Relaxed structures: P4/mmm MnPt(001) on Fm-3m MgO(100)

1 cell of MnPt(001) on 2 of MgO(100), with [1-10] along [001]; the film is strained by +4.7% and +4.7% in the plane and −5.2% along its normal. The learned potential PET-MAD placed the film on the substrate, for up to three pairs of terminations. DFT then relaxed up to 6 Å on each side of the interface, with the rest of the substrate held and the rest of the film rigid, and the same atoms of each slab alone.

The strained slab of P4/mmm MnPt(001) alone (8 Mn and 8 Pt atoms), relaxed in r2SCAN+rVV10:
16
Lattice="2.9591 2.9591 0 -2.9591 2.9591 0 0 0 25.6" pbc="T T F"
Mn -1.478 1.479 6.759
Mn -1.478 4.438 6.759
Pt -2.957 2.958 8.432
Pt 0.002 2.958 8.432
Mn -1.478 1.479 10.207
Mn -1.478 4.438 10.207
Pt -2.958 2.958 11.935
Pt 0.002 2.958 11.935
Mn -1.478 1.479 13.665
Mn -1.478 4.438 13.665
Pt -2.958 2.958 15.394
Pt 0.002 2.958 15.394
Mn -1.478 1.479 17.124
Mn -1.478 4.438 17.124
Pt -2.958 2.958 18.854
Pt 0.002 2.958 18.854
